Relaxed structures from a DFT study of tBuCOOH adsorbed on hydroxylated α-Al2O3(0001), with 15.3 bridging OH per nm²

They can include metastable forms and reference structures, such as a clean host or a free molecule. Learned potentials proposed many of the starting structures, and made any amorphous part.

The free adsorbate (C5H10O2), relaxed in r2SCAN+rVV10:
17
C5H10O2
C -0.285 1.135 -0.985
C -0.129 -0.015 0.02
C -1.388 -0.876 0.039
C 0.147 0.553 1.42
C 1.05 -0.875 -0.4
O 1.013 -2.048 -0.672
O 2.207 -0.168 -0.446
H -0.453 0.755 -1.994
H 0.599 1.772 -0.998
H -1.147 1.743 -0.704
H -2.241 -0.266 0.34
H -1.591 -1.297 -0.946
H -1.286 -1.705 0.739
H 1.035 1.184 1.423
H -0.707 1.153 1.738
H 0.287 -0.248 2.148
H 2.889 -0.795 -0.723

A slab (Al49C5H31O86), relaxed in r2SCAN+rVV10 with the first 35 atoms held:
171
Lattice="12.5758 0 0 -6.2879 10.891 0 0 0 28" pbc="T T F"
Al 0.001 0 5
Al 8.085 1.556 5
Al 3.594 3.112 5
Al -0.897 4.668 5
Al 7.187 6.224 5
Al 2.696 7.78 5
Al -1.796 9.335 5
O 11.002 0.59 5.137
O 1.299 1.069 5.137
O 3.871 1.453 5.137
O 6.511 2.146 5.137
O 9.383 2.625 5.137
O -0.621 3.009 5.137
O 2.019 3.702 5.137
O 4.892 4.181 5.137
O 7.464 4.565 5.137
O -2.472 5.258 5.137
O 0.401 5.737 5.137
O 2.972 6.121 5.137
O 5.612 6.814 5.137
O -4.091 7.293 5.137
O -1.519 7.677 5.137
O 1.121 8.369 5.137
O 3.994 8.848 5.137
O 6.565 9.233 5.137
O -3.37 9.925 5.137
O -0.498 10.404 5.137
O 2.074 10.789 5.137
Al 5.391 1.038 6.002
Al 0.899 2.594 6.002
Al 8.984 4.149 6.002
Al 4.492 5.705 6.002
Al 0.001 7.261 6.002
Al -4.49 8.817 6.002
Al 3.594 10.373 6.002
Al 2.694 0.52 6.28
Al 10.78 2.075 6.28
Al 6.289 3.631 6.282
Al 1.798 5.187 6.281
Al -2.694 6.741 6.28
Al 5.391 8.298 6.282
Al 0.9 9.854 6.28
O 4.275 0.066 7.28
O 6.788 0.559 7.278
O 9.597 0.933 7.278
O -0.217 1.622 7.277
O 2.299 2.115 7.278
O 5.105 2.488 7.283
O 7.868 3.177 7.282
O 10.381 3.672 7.278
O 0.615 4.045 7.279
O 3.378 4.733 7.282
O 5.891 5.226 7.28
O 8.699 5.601 7.28
O -1.114 6.289 7.28
O 1.4 6.782 7.279
O 4.209 7.156 7.28
O 6.971 7.844 7.281
O -3.092 8.339 7.278
O -0.282 8.713 7.277
O 2.479 9.4 7.28
O 4.992 9.894 7.277
O -4.774 10.267 7.279
Al 0 0 8.149
Al -1.794 9.335 8.137
Al 8.086 1.555 8.152
Al 3.592 3.112 8.157
Al -0.898 4.666 8.152
Al 7.188 6.223 8.154
Al 2.699 7.777 8.152
Al 5.387 1.04 8.61
Al 0.895 2.597 8.61
Al 8.98 4.151 8.613
Al 4.491 5.703 8.615
Al 0.002 7.259 8.61
Al -4.494 8.819 8.613
Al 3.591 10.372 8.611
O 8.361 0.121 9.463
O 11.184 0.476 9.464
O 1.106 0.964 9.451
O 3.867 1.667 9.474
O 6.694 2.033 9.47
O 9.196 2.52 9.466
O -0.624 3.234 9.461
O 2.205 3.589 9.466
O 4.705 4.072 9.472
O 7.463 4.79 9.468
O -2.29 5.147 9.47
O 0.215 5.632 9.467
O 2.972 6.343 9.466
O 5.797 6.701 9.472
O 8.3 7.19 9.469
O -1.522 7.898 9.454
O 1.307 8.256 9.467
O 3.808 8.743 9.467
O 6.564 9.454 9.463
O -3.183 9.82 9.471
O -0.681 10.298 9.464
Al 2.671 0.522 10.385
Al 10.782 2.072 10.385
Al 6.291 3.63 10.391
Al 1.799 5.182 10.389
Al -2.694 6.74 10.394
Al 5.391 8.298 10.391
Al 0.909 9.852 10.388
Al 12.555 0.018 10.72
Al 8.066 1.577 10.724
Al 3.57 3.124 10.737
Al -0.921 4.688 10.724
Al 7.165 6.246 10.728
Al 2.676 7.796 10.723
Al -1.801 9.337 10.687
O 6.936 0.444 11.608
H 4.86 0.636 11.596
O 9.605 1.097 11.565
O -0.425 1.543 11.616
O 2.435 1.993 11.587
H 0.329 2.156 11.64
O 5.118 2.646 11.569
O 7.664 3.098 11.63
O -2.047 3.555 11.609
O 0.621 4.212 11.567
O 3.17 4.649 11.633
O 6.04 5.111 11.613
O 8.706 5.778 11.577
O -1.323 6.211 11.627
O 1.549 6.666 11.611
O 4.216 7.323 11.571
O 6.767 7.77 11.633
O -2.936 8.242 11.599
O -0.272 8.877 11.557
O 2.275 9.32 11.628
O 5.142 9.78 11.61
O -4.767 10.454 11.573
O -2.167 10.886 11.625
H 8.419 3.709 11.654
H 3.924 5.262 11.657
H -0.569 6.824 11.65
H 7.514 8.393 11.651
H 3.029 9.934 11.652
H 7.315 0.158 12.443
H -1.656 3.269 12.437
H 6.431 4.824 12.442
H 1.94 6.38 12.44
H 5.539 9.513 12.443
H 9.784 1.34 12.473
H 2.599 1.743 12.502
H 5.277 2.883 12.482
H 0.789 4.454 12.477
H 8.875 6.038 12.482
H 4.38 7.588 12.476
H -2.577 7.997 12.455
H -0.105 9.073 12.479
H -4.665 10.787 12.477
H -2.259 10.458 13.027
O -2.295 9.988 13.959
O 2.159 0.352 14.185
H 7.846 8.016 14.443
C -3.407 10.33 14.572
H -3.043 7.615 14.822
C -3.969 8.027 15.229
C -3.741 9.451 15.768
H 6.723 9.95 15.762
H 8.272 7.38 16.041
H -1.653 9.096 16.27
C -5.006 9.962 16.448
H 1.41 0.096 16.796
C -2.564 9.45 16.75
H -2.381 10.453 17.142
H -5.243 9.329 17.306
H -2.792 8.794 17.593

A slab (Al49C5H31O86), relaxed in r2SCAN+rVV10 with the first 35 atoms held:
171
Lattice="12.5758 0 0 -6.2879 10.891 0 0 0 28" pbc="T T F"
Al 0.001 0 5
Al 8.085 1.556 5
Al 3.594 3.112 5
Al -0.897 4.668 5
Al 7.187 6.224 5
Al 2.696 7.78 5
Al -1.796 9.335 5
O 11.002 0.59 5.137
O 1.299 1.069 5.137
O 3.871 1.453 5.137
O 6.511 2.146 5.137
O 9.383 2.625 5.137
O -0.621 3.009 5.137
O 2.019 3.702 5.137
O 4.892 4.181 5.137
O 7.464 4.565 5.137
O -2.472 5.258 5.137
O 0.401 5.737 5.137
O 2.972 6.121 5.137
O 5.612 6.814 5.137
O -4.091 7.293 5.137
O -1.519 7.677 5.137
O 1.121 8.369 5.137
O 3.994 8.848 5.137
O 6.565 9.233 5.137
O -3.37 9.925 5.137
O -0.498 10.404 5.137
O 2.074 10.789 5.137
Al 5.391 1.038 6.002
Al 0.899 2.594 6.002
Al 8.984 4.149 6.002
Al 4.492 5.705 6.002
Al 0.001 7.261 6.002
Al -4.49 8.817 6.002
Al 3.594 10.373 6.002
Al 2.696 0.519 6.281
Al 10.781 2.075 6.28
Al 6.288 3.632 6.28
Al 1.797 5.187 6.281
Al -2.694 6.743 6.282
Al 5.391 8.298 6.282
Al 0.899 9.853 6.28
O 4.276 0.065 7.281
O 6.789 0.56 7.278
O 9.599 0.933 7.277
O -0.216 1.621 7.281
O 2.297 2.115 7.277
O 5.107 2.488 7.279
O 7.869 3.178 7.28
O 10.381 3.671 7.279
O 0.614 4.045 7.278
O 3.376 4.734 7.277
O 5.892 5.227 7.278
O 8.698 5.599 7.283
O -1.115 6.289 7.282
O 1.398 6.783 7.278
O 4.208 7.157 7.279
O 6.971 7.845 7.282
O -3.092 8.338 7.281
O -0.283 8.713 7.28
O 2.479 9.4 7.28
O 4.993 9.894 7.279
O -4.773 10.267 7.28
Al 8.087 1.555 8.137
Al 3.593 3.112 8.149
Al -0.896 4.666 8.152
Al 7.186 6.223 8.157
Al 2.695 7.778 8.152
Al -1.795 9.334 8.154
Al -6.284 10.889 8.152
Al 5.387 1.039 8.613
Al 0.896 2.593 8.611
Al 8.98 4.152 8.61
Al 4.488 5.709 8.61
Al -0.002 7.262 8.613
Al -4.492 8.815 8.615
Al 3.595 10.37 8.61
O 8.359 0.118 9.454
O 11.188 0.477 9.467
O 1.113 0.963 9.467
O 3.868 1.675 9.462
O 6.699 2.041 9.471
O 9.2 2.518 9.464
O -0.622 3.232 9.464
O 2.201 3.588 9.463
O 4.699 4.075 9.452
O 7.46 4.779 9.475
O -2.289 5.144 9.47
O 0.213 5.631 9.466
O 2.969 6.346 9.461
O 5.799 6.7 9.467
O 8.298 7.184 9.472
O -1.519 7.901 9.468
O 1.303 8.258 9.47
O 3.808 8.743 9.467
O 6.565 9.454 9.466
O -3.186 9.813 9.472
O -0.683 10.301 9.469
Al 2.696 0.518 10.391
Al 10.79 2.073 10.389
Al 6.264 3.632 10.385
Al 1.799 5.184 10.386
Al -2.692 6.742 10.391
Al 5.392 8.293 10.389
Al 0.899 9.851 10.394
Al 12.556 0.017 10.723
Al 8.08 1.558 10.687
Al 3.572 3.13 10.719
Al -0.918 4.689 10.724
Al 7.163 6.235 10.737
Al 2.672 7.799 10.724
Al -1.818 9.358 10.728
O 6.944 0.462 11.597
H 4.819 0.614 11.648
O 9.609 1.097 11.557
O -0.42 1.54 11.628
O 2.447 2 11.61
O 5.114 2.674 11.571
O 7.713 3.105 11.629
O -2.046 3.555 11.608
H 8.452 3.746 11.6
O 0.622 4.209 11.566
O 3.168 4.654 11.616
O 6.029 5.104 11.588
H 3.922 5.268 11.64
O 8.711 5.758 11.569
O -1.319 6.209 11.63
O 1.546 6.667 11.609
O 4.213 7.323 11.567
O 6.763 7.76 11.633
O -2.942 8.222 11.614
O -0.277 8.889 11.577
O 2.27 9.322 11.627
O 5.142 9.777 11.611
O -4.767 10.434 11.571
O -2.216 10.882 11.633
H 0.334 2.154 11.651
H -0.564 6.82 11.655
H 7.517 8.373 11.657
H 3.024 9.936 11.651
H 2.844 1.734 12.443
H -1.667 3.269 12.443
H 1.937 6.381 12.438
H -2.551 7.935 12.442
H 5.534 9.492 12.44
H 7.302 0.219 12.454
H 9.775 1.293 12.479
H 5.216 2.998 12.477
H 0.801 4.452 12.473
H 6.197 4.854 12.502
H 8.871 5.996 12.482
H 4.382 7.566 12.477
H -0.107 9.151 12.482
H -4.603 10.7 12.475
H 7.623 2.664 13.034
O 7.584 2.175 13.955
O 5.736 3.406 14.194
H 5.181 0.153 14.338
C 6.459 2.487 14.562
H 0.578 10.659 14.745
C 5.924 0.155 15.14
C 6.116 1.566 15.724
H 3.996 2.03 15.686
H -0.707 10.37 15.927
H 8.199 1.231 16.262
C 4.828 2.035 16.392
C 7.271 1.557 16.731
H 4.931 3.051 16.773
H 4.583 1.373 17.225
H 7.429 2.551 17.156
H 7.037 0.873 17.55

A slab (Al49C5H31O86), relaxed in r2SCAN+rVV10 with the first 35 atoms held:
171
Lattice="12.5758 0 0 -6.2879 10.891 0 0 0 28" pbc="T T F"
Al 0.001 0 5
Al 8.085 1.556 5
Al 3.594 3.112 5
Al -0.897 4.668 5
Al 7.187 6.224 5
Al 2.696 7.78 5
Al -1.796 9.335 5
O 11.002 0.59 5.137
O 1.299 1.069 5.137
O 3.871 1.453 5.137
O 6.511 2.146 5.137
O 9.383 2.625 5.137
O -0.621 3.009 5.137
O 2.019 3.702 5.137
O 4.892 4.181 5.137
O 7.464 4.565 5.137
O -2.472 5.258 5.137
O 0.401 5.737 5.137
O 2.972 6.121 5.137
O 5.612 6.814 5.137
O -4.091 7.293 5.137
O -1.519 7.677 5.137
O 1.121 8.369 5.137
O 3.994 8.848 5.137
O 6.565 9.233 5.137
O -3.37 9.925 5.137
O -0.498 10.404 5.137
O 2.074 10.789 5.137
Al 5.391 1.038 6.002
Al 0.899 2.594 6.002
Al 8.984 4.149 6.002
Al 4.492 5.705 6.002
Al 0.001 7.261 6.002
Al -4.49 8.817 6.002
Al 3.594 10.373 6.002
Al 2.696 0.519 6.281
Al 10.78 2.074 6.28
Al 6.289 3.631 6.281
Al 1.799 5.187 6.28
Al -2.695 6.744 6.28
Al 5.39 8.299 6.281
Al 0.899 9.854 6.282
O 4.276 0.065 7.282
O 6.789 0.558 7.28
O 9.598 0.934 7.28
O -0.216 1.621 7.28
O 2.298 2.115 7.278
O 5.108 2.488 7.279
O 7.869 3.177 7.281
O 10.382 3.672 7.278
O 0.616 4.045 7.277
O 3.377 4.732 7.281
O 5.89 5.226 7.277
O 8.7 5.599 7.279
O -1.114 6.289 7.28
O 1.398 6.782 7.279
O 4.207 7.156 7.278
O 6.969 7.846 7.277
O -3.091 8.339 7.278
O -0.285 8.711 7.283
O 2.478 9.401 7.281
O 4.991 9.895 7.278
O -4.775 10.269 7.279
Al -0.896 4.667 8.137
Al 7.186 6.224 8.148
Al 8.086 1.555 8.154
Al 3.597 3.11 8.152
Al 2.697 7.778 8.152
Al -1.797 9.335 8.157
Al -6.287 10.89 8.152
Al 5.389 1.036 8.615
Al 0.9 2.591 8.61
Al 8.98 4.151 8.613
Al 4.489 5.705 8.611
Al -0.003 7.264 8.61
Al -4.495 8.82 8.61
Al 3.591 10.374 8.613
O 8.361 0.122 9.468
O 11.184 0.479 9.47
O 1.113 0.964 9.467
O 3.87 1.675 9.466
O 6.695 2.033 9.472
O 9.198 2.522 9.469
O -0.624 3.23 9.455
O 2.205 3.589 9.467
O 4.706 4.075 9.467
O 7.461 4.786 9.463
O -2.285 5.153 9.472
O 0.217 5.63 9.465
O 2.971 6.344 9.464
O 5.794 6.7 9.463
O 8.291 7.187 9.451
O -1.523 7.891 9.474
O 1.304 8.256 9.47
O 3.806 8.743 9.466
O 6.562 9.458 9.461
O -3.184 9.812 9.466
O -0.685 10.295 9.472
Al 2.697 0.514 10.389
Al 10.78 2.072 10.394
Al 6.289 3.63 10.391
Al 1.807 5.184 10.389
Al -2.719 6.745 10.385
Al 5.392 8.296 10.385
Al 0.901 9.853 10.391
Al 12.553 0.02 10.724
Al 8.063 1.579 10.728
Al 3.573 3.129 10.723
Al -0.903 4.67 10.688
Al 7.164 6.241 10.718
Al 2.675 7.8 10.724
Al -1.82 9.347 10.737
O 6.938 0.443 11.613
O 9.604 1.11 11.577
O -0.425 1.543 11.627
O 2.447 1.998 11.611
O 5.114 2.655 11.571
O 7.665 3.103 11.633
O -2.04 3.574 11.597
H 8.412 3.725 11.649
O 0.626 4.209 11.558
O 3.173 4.652 11.628
O 6.039 5.112 11.609
O 8.705 5.787 11.573
O -1.27 6.216 11.629
O 1.547 6.667 11.608
H -0.532 6.857 11.601
O 4.215 7.321 11.565
O 6.761 7.766 11.616
O -2.954 8.216 11.587
H 7.515 8.379 11.639
O -0.272 8.869 11.569
O 2.274 9.321 11.63
O 5.139 9.779 11.608
O -4.769 10.435 11.567
O -2.22 10.872 11.633
H 4.822 0.594 11.657
H 0.329 2.156 11.651
H 3.927 5.266 11.651
H 3.03 9.932 11.654
H 7.33 0.156 12.442
H 2.838 1.712 12.439
H 6.436 4.846 12.442
H 1.927 6.381 12.442
H 5.53 9.492 12.437
H 9.774 1.37 12.482
H 5.278 2.921 12.475
H -1.684 3.332 12.456
H 0.794 4.405 12.479
H 8.802 6.127 12.474
H 4.393 7.564 12.473
H -2.792 7.967 12.503
H -0.113 9.107 12.482
H -4.6 10.676 12.477
H -1.375 5.784 13.035
O -1.43 5.306 13.962
O -3.244 6.592 14.18
H 8.717 3.337 14.368
C -2.546 5.658 14.562
H 10.391 2.937 14.802
C 9.452 3.344 15.179
C 9.658 4.764 15.737
H 7.546 5.26 15.666
H 9.09 2.69 15.976
H -0.846 4.412 16.304
C 8.371 5.267 16.38
H 8.485 6.289 16.741
C -1.774 4.759 16.757
H 8.107 4.627 17.224
H -1.607 5.759 17.164
H -2.026 4.095 17.586

A slab (Al49C5H31O86), relaxed in r2SCAN+rVV10 with the first 35 atoms held:
171
Lattice="12.5758 0 0 -6.2879 10.891 0 0 0 28" pbc="T T F"
Al 0.001 0 5
Al 8.085 1.556 5
Al 3.594 3.112 5
Al -0.897 4.668 5
Al 7.187 6.224 5
Al 2.696 7.78 5
Al -1.796 9.335 5
O 11.002 0.59 5.137
O 1.299 1.069 5.137
O 3.871 1.453 5.137
O 6.511 2.146 5.137
O 9.383 2.625 5.137
O -0.621 3.009 5.137
O 2.019 3.702 5.137
O 4.892 4.181 5.137
O 7.464 4.565 5.137
O -2.472 5.258 5.137
O 0.401 5.737 5.137
O 2.972 6.121 5.137
O 5.612 6.814 5.137
O -4.091 7.293 5.137
O -1.519 7.677 5.137
O 1.121 8.369 5.137
O 3.994 8.848 5.137
O 6.565 9.233 5.137
O -3.37 9.925 5.137
O -0.498 10.404 5.137
O 2.074 10.789 5.137
Al 5.391 1.038 6.002
Al 0.899 2.594 6.002
Al 8.984 4.149 6.002
Al 4.492 5.705 6.002
Al 0.001 7.261 6.002
Al -4.49 8.817 6.002
Al 3.594 10.373 6.002
Al 2.696 0.519 6.281
Al 10.78 2.074 6.28
Al 6.289 3.631 6.282
Al 1.799 5.187 6.28
Al -2.695 6.744 6.28
Al 5.39 8.299 6.281
Al 0.899 9.854 6.282
O 4.276 0.065 7.282
O 6.789 0.558 7.28
O 9.598 0.933 7.28
O -0.215 1.621 7.28
O 2.298 2.115 7.278
O 5.108 2.488 7.28
O 7.869 3.176 7.281
O 10.382 3.671 7.277
O 0.617 4.045 7.277
O 3.377 4.732 7.281
O 5.89 5.226 7.276
O 8.7 5.6 7.279
O -1.114 6.289 7.279
O 1.398 6.783 7.279
O 4.207 7.156 7.278
O 6.969 7.846 7.277
O -3.091 8.339 7.278
O -0.285 8.711 7.283
O 2.478 9.401 7.281
O 4.991 9.895 7.278
O -4.774 10.269 7.279
Al -0.896 4.667 8.137
Al 7.186 6.223 8.149
Al 8.086 1.555 8.154
Al 3.597 3.11 8.152
Al 2.697 7.778 8.152
Al -1.797 9.335 8.157
Al -6.287 10.889 8.152
Al 5.389 1.036 8.615
Al 0.901 2.591 8.61
Al 8.98 4.151 8.613
Al 4.49 5.705 8.611
Al -0.002 7.264 8.611
Al -4.495 8.82 8.61
Al 3.591 10.374 8.613
O 8.362 0.122 9.467
O 11.185 0.479 9.469
O 1.113 0.964 9.467
O 3.87 1.675 9.466
O 6.695 2.033 9.472
O 9.198 2.522 9.468
O -0.623 3.23 9.454
O 2.205 3.588 9.467
O 4.706 4.075 9.467
O 7.461 4.786 9.461
O -2.284 5.153 9.47
O 0.217 5.63 9.465
O 2.971 6.344 9.464
O 5.795 6.7 9.463
O 8.292 7.187 9.452
O -1.523 7.89 9.475
O 1.304 8.256 9.47
O 3.806 8.743 9.466
O 6.562 9.458 9.461
O -3.184 9.812 9.467
O -0.684 10.295 9.472
Al 2.697 0.514 10.39
Al 10.78 2.072 10.393
Al 6.29 3.63 10.391
Al 1.807 5.184 10.389
Al -2.719 6.743 10.385
Al 5.392 8.296 10.385
Al 0.901 9.853 10.391
Al 12.553 0.02 10.724
Al 8.063 1.578 10.727
Al 3.574 3.129 10.723
Al -0.903 4.67 10.687
Al 7.165 6.241 10.72
Al 2.675 7.8 10.725
Al -1.819 9.347 10.736
O 6.939 0.443 11.614
O 9.605 1.11 11.577
O -0.424 1.543 11.627
O 2.448 1.998 11.611
O 5.114 2.655 11.571
O 7.666 3.103 11.632
O -2.039 3.573 11.595
H 8.412 3.727 11.645
O 0.626 4.208 11.557
O 3.174 4.652 11.628
O 6.04 5.112 11.61
O 8.708 5.784 11.567
O -1.271 6.216 11.631
O 1.547 6.666 11.608
H -0.531 6.856 11.602
O 4.215 7.32 11.565
O 6.76 7.766 11.617
O -2.954 8.216 11.59
H 7.514 8.379 11.641
O -0.272 8.87 11.57
O 2.274 9.321 11.63
O 5.139 9.779 11.608
O -4.769 10.435 11.568
O -2.22 10.871 11.633
H 4.822 0.594 11.657
H 0.329 2.157 11.65
H 3.928 5.266 11.651
H 3.03 9.932 11.654
H 7.332 0.156 12.441
H 2.839 1.713 12.44
H 6.437 4.847 12.444
H 1.926 6.38 12.443
H 5.529 9.492 12.437
H 9.776 1.371 12.482
H 5.278 2.922 12.475
H -1.678 3.328 12.45
H 0.79 4.403 12.479
H 8.814 6.086 12.48
H 4.394 7.562 12.473
H -2.776 7.965 12.501
H -0.111 9.11 12.482
H -4.602 10.681 12.477
H -1.35 5.759 13.041
O -1.372 5.252 13.95
O -3.271 6.399 14.214
H 8.873 3.126 14.265
C -2.513 5.5 14.559
H 10.574 2.792 14.663
C 9.618 3.131 15.066
C 9.754 4.531 15.692
H 7.617 4.912 15.661
H 9.301 2.421 15.833
H -0.729 4.263 16.228
C 8.447 4.927 16.369
C -1.67 4.538 16.703
H 8.508 5.934 16.783
H 8.228 4.229 17.18
H -1.554 5.524 17.157
H -1.88 3.821 17.5

A slab (Al49C5H31O86), relaxed in r2SCAN+rVV10 with the first 35 atoms held:
171
Lattice="12.5758 0 0 -6.2879 10.891 0 0 0 28" pbc="T T F"
Al 0.001 0 5
Al 8.085 1.556 5
Al 3.594 3.112 5
Al -0.897 4.668 5
Al 7.187 6.224 5
Al 2.696 7.78 5
Al -1.796 9.335 5
O 11.002 0.59 5.137
O 1.299 1.069 5.137
O 3.871 1.453 5.137
O 6.511 2.146 5.137
O 9.383 2.625 5.137
O -0.621 3.009 5.137
O 2.019 3.702 5.137
O 4.892 4.181 5.137
O 7.464 4.565 5.137
O -2.472 5.258 5.137
O 0.401 5.737 5.137
O 2.972 6.121 5.137
O 5.612 6.814 5.137
O -4.091 7.293 5.137
O -1.519 7.677 5.137
O 1.121 8.369 5.137
O 3.994 8.848 5.137
O 6.565 9.233 5.137
O -3.37 9.925 5.137
O -0.498 10.404 5.137
O 2.074 10.789 5.137
Al 5.391 1.038 6.002
Al 0.899 2.594 6.002
Al 8.984 4.149 6.002
Al 4.492 5.705 6.002
Al 0.001 7.261 6.002
Al -4.49 8.817 6.002
Al 3.594 10.373 6.002
Al 2.695 0.52 6.281
Al 10.78 2.074 6.281
Al 6.289 3.631 6.281
Al 1.798 5.187 6.28
Al -2.695 6.743 6.28
Al 5.39 8.299 6.282
Al 0.9 9.855 6.281
O 4.276 0.065 7.281
O 6.789 0.559 7.279
O 9.598 0.932 7.278
O -0.216 1.622 7.28
O 2.298 2.115 7.277
O 5.106 2.489 7.279
O 7.868 3.178 7.28
O 10.381 3.673 7.277
O 0.615 4.046 7.277
O 3.377 4.733 7.281
O 5.891 5.227 7.279
O 8.699 5.602 7.278
O -1.113 6.291 7.277
O 1.4 6.783 7.279
O 4.208 7.156 7.279
O 6.97 7.845 7.281
O -3.091 8.338 7.28
O -0.284 8.712 7.281
O 2.479 9.401 7.28
O 4.992 9.895 7.279
O -4.775 10.268 7.28
Al -0.897 4.669 8.14
Al 0 0 8.153
Al 8.088 1.556 8.153
Al 3.594 3.11 8.151
Al 7.187 6.222 8.15
Al 2.698 7.78 8.152
Al -1.796 9.335 8.151
Al 5.389 1.038 8.612
Al 0.895 2.593 8.612
Al 8.983 4.149 8.614
Al 4.489 5.706 8.612
Al 0 7.263 8.608
Al -4.496 8.821 8.611
Al 3.592 10.376 8.615
O 8.361 0.12 9.467
O 11.184 0.48 9.472
O 1.114 0.965 9.466
O 3.87 1.675 9.465
O 6.693 2.033 9.468
O 9.194 2.516 9.461
O -0.629 3.231 9.456
O 2.206 3.588 9.464
O 4.707 4.077 9.467
O 7.464 4.791 9.465
O -2.284 5.164 9.459
O 0.212 5.633 9.464
O 2.97 6.344 9.464
O 5.796 6.702 9.469
O 8.296 7.19 9.466
O -1.518 7.892 9.474
O 1.305 8.258 9.466
O 3.807 8.743 9.467
O 6.564 9.457 9.465
O -3.185 9.811 9.469
O -0.684 10.296 9.467
Al 2.696 0.518 10.389
Al 10.776 2.074 10.413
Al 6.291 3.629 10.387
Al 1.802 5.182 10.385
Al -2.707 6.743 10.379
Al 5.39 8.299 10.389
Al 0.903 9.852 10.388
Al 12.553 0.025 10.724
Al 8.063 1.576 10.725
Al 3.573 3.132 10.724
Al -0.912 4.666 10.695
Al 7.161 6.244 10.723
Al 2.674 7.797 10.724
Al -1.815 9.358 10.722
O 0.629 4.2 11.544
O 6.936 0.44 11.61
O 9.598 1.109 11.585
O -0.427 1.539 11.629
O 2.455 1.997 11.617
O 5.114 2.656 11.57
O 7.662 3.101 11.623
O 10.507 3.579 11.552
H 8.422 3.708 11.631
O 3.168 4.653 11.63
O 6.044 5.111 11.615
O 8.711 5.778 11.571
O 1.531 6.669 11.592
H -0.537 6.84 11.579
O 4.213 7.32 11.568
O 6.763 7.766 11.629
O -2.939 8.219 11.603
H 7.51 8.388 11.648
O -0.277 8.872 11.57
O 2.271 9.317 11.631
O 5.139 9.779 11.607
O -4.768 10.434 11.571
O -2.217 10.874 11.631
H 4.825 0.597 11.653
H 0.304 2.178 11.665
H 3.915 5.274 11.657
O -1.28 6.207 11.656
H 3.023 9.933 11.659
H 7.331 0.165 12.44
H 2.869 1.708 12.434
H 6.446 4.818 12.436
H 5.521 9.504 12.443
H 9.779 1.387 12.484
H 5.283 2.917 12.475
H -1.947 3.49 12.507
H 0.813 4.432 12.454
H 8.84 6.028 12.486
H 1.838 6.411 12.464
H 4.38 7.57 12.476
H -2.582 7.971 12.458
H -0.102 9.13 12.474
H -4.611 10.713 12.473
H -0.886 5.792 13.183
O -0.33 5.597 14.009
H 1.157 2.648 14.236
O -1.731 3.871 14.309
H 1.992 4.206 14.353
C -0.725 4.482 14.619
C 1.467 3.438 14.925
H 2.172 3.012 15.643
C 0.256 4.013 15.684
H -0.694 2.075 15.899
H 1.179 5.964 15.982
C -0.394 2.917 16.523
C 0.699 5.181 16.568
H -1.283 3.288 17.034
H -0.15 5.619 17.096
H 0.315 2.563 17.274
H 1.41 4.821 17.315
